Relaxed structures from a DFT study of HCOOH adsorbed on amorphous SiO2 with 2.1 OSiMe3 and 2.1 OH per nm²

They can include metastable forms and reference structures, such as a clean host or a free molecule. Learned potentials proposed many of the starting structures, and made any amorphous part.

A slab (C10H38O62Si32), relaxed in r2SCAN+rVV10 with the first 34 atoms held:
142
Lattice="12.0481 0 0 -0.1842 12.0409 0 0 0 31" pbc="T T F"
H 6.495 8.504 5
H 1.397 2.37 5.221
H 5.891 4.253 5.189
H 11.44 11.547 5.236
O 0.269 11.591 5.618
O 0.771 2.226 5.933
O 8.161 3.645 6.092
H 10.633 4.226 6.212
Si 6.606 3.958 6.436
Si 6.571 8.685 6.449
Si 0.771 0.764 6.654
O 7.192 10.182 6.744
H 2.94 4.14 6.884
Si 9.444 3.98 7.027
O 5.941 2.668 7.147
O 7.549 7.546 7.092
O 5.076 8.57 7.086
O 2.237 0.405 7.21
O 6.488 5.182 7.481
O 9.145 0.083 7.704
O 11.695 0.874 7.784
O 9.067 5.368 7.81
O 3.884 10.753 7.875
O 9.703 2.679 7.951
Si 7.654 6.183 7.968
Si 7.948 10.878 8
Si 3.326 0.06 8.346
Si 10.2 1.178 8.301
Si 4.285 9.267 8.312
O 8.806 9.659 8.647
O 2.967 8.441 8.835
O 6.863 11.426 9.101
O 5.329 9.28 9.562
O 2.308 11.819 9.685
Si 3.017 4.299 8.33
O 3.039 5.895 8.45
O 4.474 1.159 8.659
Si 5.364 2.511 8.665
O 4.381 3.738 8.993
O 1.8 3.617 9.159
O 7.316 6.447 9.526
Si 2.859 7.017 9.566
O 6.54 2.612 9.791
O 10.337 1.096 9.906
Si 9.194 9.472 10.213
O 1.412 6.777 10.257
O 10.673 10.024 10.464
O 11.735 3.259 10.568
O 4.137 7.028 10.58
Si 1.303 3.326 10.678
O 9.005 7.964 10.734
Si 7.095 11.482 10.702
O 9.042 3.165 10.793
Si 10.456 2.351 10.939
Si 4.963 8.399 10.917
Si 7.605 2.432 11.001
Si 7.662 7.077 10.967
Si 2.003 0.304 11.131
O 7.939 0.851 11.076
O 8.16 10.344 11.106
O 1.982 1.937 11.213
O 0.308 11.852 11.344
O 6.403 7.971 11.518
O 1.693 4.587 11.652
Si 1.166 6.134 11.732
O 5.836 11.286 11.696
O 3.958 9.266 11.837
Si 11.406 10.63 11.769
O 7.966 5.971 12.093
O 11.695 6.176 12.3
O 0.258 9.397 12.296
O 2.742 11.632 12.263
O 10.72 1.823 12.435
O 7.077 2.778 12.496
O 1.932 7.207 12.699
O 10.308 11.248 12.813
Si 3.352 10.282 12.939
H 7.859 10.129 13.225
Si 1.142 8.501 13.321
Si 5.936 11.258 13.344
Si 10.267 0.693 13.494
Si 8.38 6.077 13.669
Si 7.323 1.858 13.83
H 4.184 3.295 13.843
H 5.231 4.709 13.781
Si 11.277 6.555 13.849
O 9.725 6.975 13.828
O 6.176 0.729 13.88
O 8.73 1.061 13.874
O 2.262 9.523 13.877
O 7.153 10.328 13.852
O 4.548 10.691 13.932
H 6.29 6.925 14.199
O 8.776 4.64 14.261
O 0.078 7.872 14.361
C 4.636 4.084 14.451
O 7.22 6.847 14.502
O 4.671 7.559 14.575
H 8.128 4.079 14.72
O 11.156 0.737 14.825
H 3.83 4.713 14.839
O 11.655 5.33 14.796
O 7.1 2.791 15.134
H 10.436 9.679 15.272
C 4.779 8.281 15.547
H 1.935 3.482 15.632
H 0.42 2.583 15.667
H 6.651 8.17 15.67
H 8.976 10.555 15.748
Si 5.67 3.372 15.826
H 1.171 10.884 15.82
H 4.483 1.206 15.955
H 3.919 8.757 16.034
C 10.011 10.34 16.03
C 1.01 3.335 16.195
O 5.907 8.596 16.154
Si 11.006 11.899 16.244
Si 0.067 4.928 16.333
H 2.032 6.423 16.345
H 6.753 5.476 16.552
C 0.742 11.517 16.601
H 1.525 0.387 16.657
C 4.809 1.961 16.674
H 9.905 4.003 16.908
C 6.216 4.662 17.044
C 1.172 6.273 17.005
H 9.985 9.784 16.972
H 0.648 7.228 17.086
H 3.925 2.322 17.206
H 1.275 2.937 17.178
H 9.418 1.216 17.291
C 10.564 4.754 17.348
H 5.463 1.477 17.402
H 10.016 5.7 17.373
C 10.432 0.92 17.571
H 5.352 5.096 17.555
H 0.845 10.986 17.551
H 11.01 1.83 17.74
H 6.872 4.231 17.805
H 1.551 6.008 17.996
H 10.776 4.462 18.379
H 10.372 0.378 18.518

A slab (C10H38O62Si32), relaxed in r2SCAN+rVV10 with the first 34 atoms held:
142
Lattice="12.0481 0 0 -0.1842 12.0409 0 0 0 31" pbc="T T F"
H 6.495 8.504 5
H 1.397 2.37 5.221
H 5.891 4.253 5.189
H 11.44 11.547 5.236
O 0.269 11.591 5.618
O 0.771 2.226 5.933
O 8.161 3.645 6.092
H 10.633 4.226 6.212
Si 6.606 3.958 6.436
Si 6.571 8.685 6.449
Si 0.771 0.764 6.654
O 7.192 10.182 6.744
H 2.94 4.14 6.884
Si 9.444 3.98 7.027
O 5.941 2.668 7.147
O 7.549 7.546 7.092
O 5.076 8.57 7.086
O 2.237 0.405 7.21
O 6.488 5.182 7.481
O 9.145 0.083 7.704
O 11.695 0.874 7.784
O 9.067 5.368 7.81
O 3.884 10.753 7.875
O 9.703 2.679 7.951
Si 7.654 6.183 7.968
Si 7.948 10.878 8
Si 3.326 0.06 8.346
Si 10.2 1.178 8.301
Si 4.285 9.267 8.312
O 8.806 9.659 8.647
O 2.967 8.441 8.835
O 6.863 11.426 9.101
O 5.329 9.28 9.562
O 2.308 11.819 9.685
Si 3.016 4.298 8.331
O 3.037 5.895 8.45
O 4.474 1.16 8.659
Si 5.365 2.512 8.665
O 4.381 3.739 8.993
O 1.8 3.616 9.159
O 7.316 6.448 9.526
Si 2.858 7.017 9.567
O 6.54 2.613 9.792
O 10.337 1.097 9.907
Si 9.194 9.472 10.213
O 1.412 6.777 10.259
O 10.673 10.025 10.464
O 11.736 3.26 10.569
O 4.137 7.028 10.579
Si 1.303 3.325 10.678
O 9.005 7.965 10.734
Si 7.095 11.482 10.702
O 9.042 3.165 10.795
Si 10.456 2.351 10.94
Si 4.963 8.398 10.917
Si 7.604 2.432 11.002
Si 7.663 7.077 10.967
Si 2.004 0.303 11.132
O 7.939 0.852 11.075
O 8.16 10.345 11.106
O 1.982 1.936 11.214
O 0.309 11.85 11.345
O 6.403 7.97 11.518
O 1.695 4.586 11.652
Si 1.167 6.133 11.733
O 5.836 11.286 11.697
O 3.957 9.266 11.836
Si 11.406 10.629 11.771
O 7.967 5.971 12.092
O 11.697 6.171 12.305
O 0.256 9.394 12.298
O 2.743 11.632 12.264
O 10.721 1.823 12.436
O 7.075 2.777 12.496
O 1.933 7.207 12.699
O 10.308 11.247 12.813
Si 3.351 10.281 12.939
H 7.861 10.133 13.227
Si 1.142 8.5 13.322
Si 5.936 11.257 13.345
Si 10.267 0.693 13.494
Si 8.384 6.068 13.668
Si 7.323 1.857 13.831
H 5.215 4.703 13.813
O 9.726 6.97 13.831
O 6.175 0.729 13.881
O 8.729 1.058 13.872
H 4.173 3.284 13.88
Si 11.279 6.551 13.853
O 2.261 9.522 13.877
O 7.152 10.326 13.852
O 4.548 10.69 13.933
O 8.784 4.627 14.248
H 6.294 6.917 14.198
O 0.079 7.869 14.364
C 4.629 4.072 14.486
O 7.22 6.824 14.509
O 4.683 7.564 14.556
H 8.138 4.073 14.718
O 11.153 0.737 14.827
O 11.657 5.328 14.803
H 3.825 4.696 14.885
O 7.105 2.787 15.137
H 10.438 9.675 15.262
C 4.785 8.277 15.535
H 0.421 2.583 15.69
H 1.927 3.498 15.687
H 6.654 8.145 15.681
H 8.977 10.546 15.741
Si 5.68 3.357 15.848
H 1.173 10.887 15.819
H 4.506 1.184 15.977
H 3.924 8.757 16.015
C 10.012 10.333 16.022
C 0.992 3.34 16.231
O 5.909 8.576 16.159
Si 11.003 11.894 16.243
Si 0.03 4.924 16.35
H 1.98 6.436 16.423
H 6.759 5.462 16.574
C 0.74 11.514 16.601
H 1.519 0.387 16.665
C 4.832 1.939 16.695
H 9.867 3.967 16.873
H 9.986 9.774 16.963
C 6.233 4.642 17.068
C 1.102 6.278 17.056
H 0.567 7.228 17.121
H 3.949 2.293 17.234
H 1.241 2.944 17.219
H 9.409 1.2 17.296
C 10.505 4.73 17.326
H 9.941 5.668 17.334
H 5.492 1.456 17.419
H 0.842 10.98 17.549
C 10.425 0.905 17.576
H 5.374 5.067 17.593
H 11 1.815 17.752
H 6.902 4.21 17.817
H 1.453 6.017 18.058
H 10.695 4.445 18.363
H 10.364 0.356 18.519

A slab (C10H38O62Si32), relaxed in r2SCAN+rVV10 with the first 34 atoms held:
142
Lattice="12.0481 0 0 -0.1842 12.0409 0 0 0 31" pbc="T T F"
H 6.495 8.504 5
H 1.397 2.37 5.221
H 5.891 4.253 5.189
H 11.44 11.547 5.236
O 0.269 11.591 5.618
O 0.771 2.226 5.933
O 8.161 3.645 6.092
H 10.633 4.226 6.212
Si 6.606 3.958 6.436
Si 6.571 8.685 6.449
Si 0.771 0.764 6.654
O 7.192 10.182 6.744
H 2.94 4.14 6.884
Si 9.444 3.98 7.027
O 5.941 2.668 7.147
O 7.549 7.546 7.092
O 5.076 8.57 7.086
O 2.237 0.405 7.21
O 6.488 5.182 7.481
O 9.145 0.083 7.704
O 11.695 0.874 7.784
O 9.067 5.368 7.81
O 3.884 10.753 7.875
O 9.703 2.679 7.951
Si 7.654 6.183 7.968
Si 7.948 10.878 8
Si 3.326 0.06 8.346
Si 10.2 1.178 8.301
Si 4.285 9.267 8.312
O 8.806 9.659 8.647
O 2.967 8.441 8.835
O 6.863 11.426 9.101
O 5.329 9.28 9.562
O 2.308 11.819 9.685
Si 3.02 4.3 8.328
O 3.028 5.897 8.44
O 4.471 1.163 8.66
Si 5.363 2.515 8.663
O 4.389 3.749 8.989
O 1.815 3.602 9.158
O 7.324 6.426 9.535
Si 2.841 7.014 9.563
O 6.54 2.612 9.789
O 10.339 1.095 9.908
O 1.39 6.756 10.243
Si 9.205 9.479 10.215
O 11.747 3.261 10.548
O 10.681 10.025 10.51
O 4.127 7.019 10.568
Si 1.315 3.321 10.677
O 9.001 7.97 10.722
Si 7.106 11.486 10.697
O 9.048 3.178 10.761
Si 10.462 2.366 10.922
Si 4.949 8.391 10.903
Si 7.615 2.442 10.989
Si 7.655 7.089 10.965
Si 2.016 0.293 11.144
O 7.937 0.86 11.084
O 8.181 10.365 11.101
O 1.982 1.927 11.219
O 0.326 11.833 11.389
O 6.397 7.992 11.493
O 1.7 4.584 11.647
Si 1.159 6.129 11.735
O 5.849 11.273 11.688
O 3.952 9.263 11.819
Si 11.396 10.636 11.827
O 7.94 6.049 12.162
O 2.773 11.63 12.273
O 10.71 1.869 12.431
O 11.704 6.129 12.351
O 0.2 9.404 12.418
O 7.118 2.809 12.489
O 1.927 7.237 12.647
Si 3.37 10.266 12.94
O 10.293 11.301 12.851
Si 5.96 11.246 13.328
Si 1.15 8.478 13.368
H 8.055 10.457 13.397
Si 10.289 0.761 13.521
H 4.848 4.338 13.587
H 4.132 2.725 13.708
Si 8.278 6.414 13.723
O 6.215 0.717 13.849
Si 7.325 1.888 13.828
O 9.737 7.109 13.795
O 7.2 10.306 13.826
O 8.748 1.113 13.918
Si 11.249 6.547 13.883
O 2.29 9.505 13.879
O 4.6 10.634 13.921
O 4.594 6.97 14.144
H 7.281 8.446 14.112
H 5.553 7.221 14.197
C 4.377 3.63 14.272
O 7.191 7.496 14.309
O 0.129 7.794 14.413
H 3.438 4.082 14.599
H 7.74 4.352 14.721
O 8.318 5.129 14.655
O 11.197 0.848 14.833
O 11.412 5.297 14.855
O 7.007 2.839 15.092
H 10.725 9.735 15.159
C 4.015 7.165 15.324
H 1.499 11.221 15.388
O 2.886 6.828 15.567
Si 5.474 3.233 15.719
H 0.943 2.976 15.876
H 9.318 10.513 15.898
C 10.393 10.337 16.006
H 4.625 0.928 16.055
H 4.666 7.669 16.061
Si 11.315 11.947 16.18
H 1.944 4.384 16.28
H 6.241 5.523 16.312
C 1.106 11.72 16.275
H 1.79 0.646 16.369
H 9.786 3.279 16.474
Si 11.622 4.947 16.469
C 1.052 3.82 16.562
C 4.834 1.787 16.694
C 5.775 4.686 16.836
H 10.534 9.732 16.906
H 9.236 4.852 17.043
C 10.063 4.141 17.085
H 0.794 7.014 17.051
H 1.384 11.113 17.14
H 3.902 2.068 17.193
H 4.832 5.032 17.266
H 11.098 7.221 17.283
C 11.933 6.525 17.404
H 5.544 1.479 17.465
H 9.814 1.011 17.63
H 1.204 3.428 17.571
C 10.882 0.792 17.692
H 6.438 4.404 17.658
H 11.409 1.733 17.851
H 10.177 3.805 18.118
H -0.008 6.321 18.472
H 11.044 0.164 18.573

A slab (C10H38O62Si32), relaxed in r2SCAN+rVV10 with the first 34 atoms held:
142
Lattice="12.0481 0 0 -0.1842 12.0409 0 0 0 31" pbc="T T F"
H 6.495 8.504 5
H 1.397 2.37 5.221
H 5.891 4.253 5.189
H 11.44 11.547 5.236
O 0.269 11.591 5.618
O 0.771 2.226 5.933
O 8.161 3.645 6.092
H 10.633 4.226 6.212
Si 6.606 3.958 6.436
Si 6.571 8.685 6.449
Si 0.771 0.764 6.654
O 7.192 10.182 6.744
H 2.94 4.14 6.884
Si 9.444 3.98 7.027
O 5.941 2.668 7.147
O 7.549 7.546 7.092
O 5.076 8.57 7.086
O 2.237 0.405 7.21
O 6.488 5.182 7.481
O 9.145 0.083 7.704
O 11.695 0.874 7.784
O 9.067 5.368 7.81
O 3.884 10.753 7.875
O 9.703 2.679 7.951
Si 7.654 6.183 7.968
Si 7.948 10.878 8
Si 3.326 0.06 8.346
Si 10.2 1.178 8.301
Si 4.285 9.267 8.312
O 8.806 9.659 8.647
O 2.967 8.441 8.835
O 6.863 11.426 9.101
O 5.329 9.28 9.562
O 2.308 11.819 9.685
Si 3.017 4.299 8.331
O 3.04 5.896 8.449
O 4.474 1.159 8.659
Si 5.364 2.511 8.664
O 4.381 3.738 8.993
O 1.8 3.62 9.161
O 7.316 6.447 9.526
Si 2.859 7.017 9.567
O 6.54 2.611 9.79
O 10.336 1.096 9.906
Si 9.194 9.471 10.212
O 1.413 6.778 10.257
O 10.672 10.026 10.462
O 11.735 3.259 10.567
O 4.137 7.028 10.58
Si 1.302 3.327 10.679
O 9.005 7.964 10.735
Si 7.095 11.481 10.702
O 9.042 3.165 10.79
Si 10.456 2.351 10.938
Si 4.963 8.399 10.917
Si 7.605 2.431 10.999
Si 7.662 7.076 10.968
Si 2.003 0.305 11.131
O 7.939 0.85 11.077
O 8.159 10.344 11.105
O 1.984 1.939 11.213
O 0.307 11.857 11.343
O 6.402 7.971 11.518
O 1.688 4.588 11.655
Si 1.162 6.137 11.731
O 5.835 11.283 11.694
O 3.956 9.265 11.836
Si 11.405 10.634 11.767
O 7.964 5.97 12.094
O 11.689 6.184 12.296
O 0.26 9.402 12.291
O 2.742 11.633 12.263
O 10.717 1.825 12.435
O 7.077 2.78 12.493
O 1.928 7.208 12.701
O 10.304 11.25 12.809
Si 3.351 10.283 12.938
H 7.857 10.124 13.221
Si 1.139 8.506 13.319
Si 5.936 11.256 13.343
Si 10.264 0.695 13.493
H 5.239 4.701 13.714
Si 8.373 6.083 13.672
Si 7.319 1.86 13.829
H 4.197 3.282 13.755
Si 11.273 6.563 13.846
O 9.72 6.977 13.828
O 7.155 10.328 13.85
O 6.175 0.728 13.874
O 8.729 1.067 13.88
O 2.261 9.524 13.877
O 4.548 10.689 13.931
H 6.28 6.924 14.201
O 8.763 4.649 14.275
C 4.629 4.076 14.371
O 0.07 7.882 14.357
O 7.214 6.866 14.494
O 4.654 7.535 14.591
H 8.112 4.086 14.726
H 3.811 4.703 14.735
O 11.156 0.734 14.822
O 11.657 5.34 14.794
O 7.08 2.796 15.128
H 10.41 9.689 15.289
H 1.935 3.399 15.474
H 0.383 2.582 15.632
C 4.76 8.268 15.555
H 6.636 8.195 15.655
Si 5.63 3.378 15.779
H 8.958 10.579 15.762
H 1.153 10.862 15.829
H 4.427 1.219 15.896
H 3.897 8.729 16.05
C 9.991 10.357 16.045
C 1.046 3.308 16.104
H 2.211 6.363 16.077
O 5.889 8.61 16.144
Si 11.001 11.908 16.247
Si 0.196 4.948 16.289
H 6.691 5.489 16.519
H 1.526 0.374 16.647
C 4.756 1.97 16.617
C 0.733 11.509 16.604
C 1.422 6.249 16.827
C 6.134 4.683 16.999
H 0.948 7.224 16.962
H 9.96 9.805 16.989
H 3.874 2.335 17.15
H 1.36 2.909 17.072
H 10.047 4.153 17.067
H 9.431 1.259 17.282
H 5.406 1.479 17.345
C 10.787 4.862 17.445
H 5.25 5.124 17.468
H 10.3 5.838 17.521
C 10.442 0.951 17.566
H 0.833 10.99 17.56
H 11.033 1.853 17.726
H 6.757 4.261 17.792
H 1.895 5.968 17.772
H 10.373 0.42 18.519
H 11.075 4.553 18.452

A slab (C10H38O62Si32), relaxed in r2SCAN+rVV10 with the first 34 atoms held:
142
Lattice="12.0481 0 0 -0.1842 12.0409 0 0 0 31" pbc="T T F"
H 6.495 8.504 5
H 1.397 2.37 5.221
H 5.891 4.253 5.189
H 11.44 11.547 5.236
O 0.269 11.591 5.618
O 0.771 2.226 5.933
O 8.161 3.645 6.092
H 10.633 4.226 6.212
Si 6.606 3.958 6.436
Si 6.571 8.685 6.449
Si 0.771 0.764 6.654
O 7.192 10.182 6.744
H 2.94 4.14 6.884
Si 9.444 3.98 7.027
O 5.941 2.668 7.147
O 7.549 7.546 7.092
O 5.076 8.57 7.086
O 2.237 0.405 7.21
O 6.488 5.182 7.481
O 9.145 0.083 7.704
O 11.695 0.874 7.784
O 9.067 5.368 7.81
O 3.884 10.753 7.875
O 9.703 2.679 7.951
Si 7.654 6.183 7.968
Si 7.948 10.878 8
Si 3.326 0.06 8.346
Si 10.2 1.178 8.301
Si 4.285 9.267 8.312
O 8.806 9.659 8.647
O 2.967 8.441 8.835
O 6.863 11.426 9.101
O 5.329 9.28 9.562
O 2.308 11.819 9.685
Si 3.015 4.296 8.331
O 3.023 5.893 8.453
O 4.473 1.162 8.66
Si 5.366 2.513 8.667
O 4.384 3.743 8.991
O 1.805 3.605 9.163
O 7.321 6.44 9.529
Si 2.858 7.017 9.569
O 6.537 2.613 9.8
O 10.338 1.093 9.907
Si 9.204 9.474 10.209
O 1.416 6.78 10.274
O 10.684 10.027 10.465
O 11.737 3.253 10.567
O 4.146 7.022 10.571
Si 1.305 3.315 10.68
O 9.015 7.965 10.719
Si 7.103 11.476 10.702
O 9.044 3.162 10.796
Si 10.457 2.347 10.94
Si 4.971 8.394 10.91
Si 7.606 2.429 11.008
Si 7.671 7.08 10.965
Si 2.016 0.294 11.139
O 7.938 0.849 11.076
O 8.18 10.353 11.103
O 1.983 1.928 11.22
O 0.326 11.832 11.371
O 6.415 7.987 11.503
O 1.692 4.577 11.656
Si 1.168 6.124 11.743
O 5.852 11.267 11.705
O 3.964 9.243 11.844
Si 11.411 10.617 11.781
O 7.972 6.008 12.118
O 11.701 6.172 12.322
O 0.241 9.366 12.309
O 2.769 11.625 12.262
O 10.724 1.82 12.435
O 7.094 2.768 12.511
O 1.946 7.187 12.714
O 10.316 11.242 12.828
Si 3.367 10.271 12.943
Si 1.15 8.486 13.322
H 7.976 10.267 13.358
Si 5.953 11.223 13.352
Si 10.291 0.694 13.507
Si 8.31 6.242 13.707
Si 7.338 1.841 13.843
O 9.717 7.063 13.799
O 7.145 10.238 13.848
O 6.212 0.692 13.89
O 8.748 1.041 13.884
H 4.23 3.493 13.92
Si 11.242 6.565 13.856
O 2.268 9.51 13.864
O 4.57 10.653 13.935
H 5.273 4.92 14.036
H 6.991 8.002 14.233
O 8.61 4.854 14.434
O 7.133 7.071 14.444
O 0.1 7.85 14.38
C 4.683 4.205 14.615
H 7.964 4.189 14.721
O 11.189 0.756 14.827
O 11.542 5.33 14.816
O 7.113 2.782 15.134
H 3.875 4.773 15.087
H 10.601 9.69 15.158
H 0.584 2.653 15.611
H 1.394 11.056 15.614
H 1.908 3.801 15.779
Si 5.724 3.367 15.91
H 1.911 6.504 15.944
H 9.179 10.457 15.867
H 4.478 1.227 15.952
C 10.25 10.279 16.007
C 0.979 3.454 16.239
Si 11.183 11.878 16.217
H 0.709 8.365 16.335
Si 11.804 4.84 16.372
C 0.953 11.596 16.455
H 1.671 0.503 16.558
C 4.843 1.935 16.698
H 9.706 3.589 16.659
H 6.813 5.445 16.68
H 10.361 9.662 16.904
C 1.575 6.781 16.959
O 1.35 8.158 17.026
H 1.226 3.036 17.218
C 10.208 4.403 17.184
C 6.35 4.581 17.163
H 9.541 5.267 17.174
O 0.36 6.097 17.24
H 3.983 2.294 17.27
H 9.588 1.044 17.44
H 5.496 1.394 17.387
H 1.143 10.999 17.351
C 10.636 0.797 17.631
H 11.172 1.729 17.81
H 7.088 4.124 17.826
H 5.527 4.951 17.779
H 3.55 6.962 17.771
H 2.816 5.352 17.961
C 2.625 6.426 17.982
H 10.365 4.106 18.223
H 10.676 0.206 18.549
H 2.266 6.703 18.973

A slab (C9H36O60Si32), relaxed in r2SCAN+rVV10 with the first 34 atoms held:
137
Lattice="12.0481 0 0 -0.1842 12.0409 0 0 0 31" pbc="T T F"
H 6.495 8.504 5
H 1.397 2.37 5.221
H 5.891 4.253 5.189
H 11.44 11.547 5.236
O 0.269 11.591 5.618
O 0.771 2.226 5.933
O 8.161 3.645 6.092
H 10.633 4.226 6.212
Si 6.606 3.958 6.436
Si 6.571 8.685 6.449
Si 0.771 0.764 6.654
O 7.192 10.182 6.744
H 2.94 4.14 6.884
Si 9.444 3.98 7.027
O 5.941 2.668 7.147
O 7.549 7.546 7.092
O 5.076 8.57 7.086
O 2.237 0.405 7.21
O 6.488 5.182 7.481
O 9.145 0.083 7.704
O 11.695 0.874 7.784
O 9.067 5.368 7.81
O 3.884 10.753 7.875
O 9.703 2.679 7.951
Si 7.654 6.183 7.968
Si 7.948 10.878 8
Si 3.326 0.06 8.346
Si 10.2 1.178 8.301
Si 4.285 9.267 8.312
O 8.806 9.659 8.647
O 2.967 8.441 8.835
O 6.863 11.426 9.101
O 5.329 9.28 9.562
O 2.308 11.819 9.685
Si 3.015 4.297 8.332
O 3.024 5.893 8.453
O 4.473 1.161 8.66
Si 5.365 2.513 8.666
O 4.384 3.743 8.991
O 1.805 3.606 9.163
O 7.319 6.439 9.529
Si 2.856 7.018 9.57
O 6.537 2.612 9.798
O 10.337 1.093 9.907
Si 9.203 9.471 10.21
O 1.415 6.781 10.274
O 10.684 10.02 10.467
O 11.738 3.254 10.567
O 4.143 7.023 10.572
Si 1.306 3.318 10.681
O 9.011 7.963 10.721
Si 7.102 11.477 10.701
O 9.043 3.163 10.792
Si 10.457 2.349 10.938
Si 4.968 8.395 10.911
Si 7.606 2.429 11.006
Si 7.668 7.078 10.966
Si 2.011 0.295 11.138
O 7.937 0.849 11.079
O 8.178 10.352 11.103
O 1.983 1.929 11.221
O 0.319 11.838 11.362
O 6.412 7.986 11.505
O 1.692 4.58 11.655
Si 1.166 6.128 11.745
O 5.847 11.267 11.698
O 3.963 9.245 11.847
Si 11.41 10.619 11.78
O 7.966 6.004 12.119
O 11.698 6.168 12.32
O 0.248 9.379 12.317
O 2.758 11.621 12.264
O 10.721 1.824 12.435
O 7.096 2.771 12.508
O 1.941 7.194 12.714
O 10.308 11.245 12.82
Si 3.359 10.269 12.945
Si 1.143 8.488 13.337
H 7.959 10.247 13.326
Si 5.947 11.223 13.344
Si 10.286 0.695 13.501
Si 8.308 6.236 13.708
Si 7.335 1.844 13.839
H 4.282 3.419 13.774
O 9.714 7.056 13.797
O 7.14 10.236 13.837
O 6.212 0.691 13.881
O 8.747 1.05 13.891
H 5.249 4.892 13.935
Si 11.244 6.567 13.857
O 2.269 9.508 13.878
O 4.564 10.659 13.934
H 6.982 7.995 14.219
O 8.601 4.85 14.443
O 7.131 7.069 14.445
O 0.091 7.85 14.381
C 4.659 4.156 14.488
H 7.95 4.19 14.727
O 11.186 0.744 14.822
O 11.537 5.332 14.819
H 3.799 4.685 14.905
O 7.089 2.782 15.13
H 10.521 9.674 15.225
H 0.455 2.629 15.703
Si 5.666 3.368 15.84
H 1.873 3.671 15.787
H 9.059 10.515 15.759
H 1.266 10.944 15.783
H 4.447 1.214 15.888
C 10.105 10.314 16.006
Si 11.072 11.89 16.233
C 0.932 3.42 16.284
Si 11.879 4.915 16.386
H 1.572 0.442 16.638
C 4.775 1.944 16.632
H 6.708 5.474 16.602
C 0.818 11.553 16.571
H 1.648 6.576 16.688
H 9.726 3.759 16.756
H 10.112 9.738 16.936
C 6.233 4.618 17.087
H 3.889 2.303 17.162
H 9.634 5.446 17.249
C 0.722 6.327 17.213
H 0.108 7.23 17.239
H 9.455 1.138 17.325
H 1.172 3.025 17.274
C 10.274 4.56 17.256
H 5.411 1.428 17.355
H 0.943 11.014 17.514
C 10.48 0.862 17.586
H 5.383 4.994 17.661
H 11.034 1.782 17.775
H 6.946 4.182 17.79
H 0.981 6.068 18.243
H 10.438 4.269 18.296
H 10.444 0.293 18.519
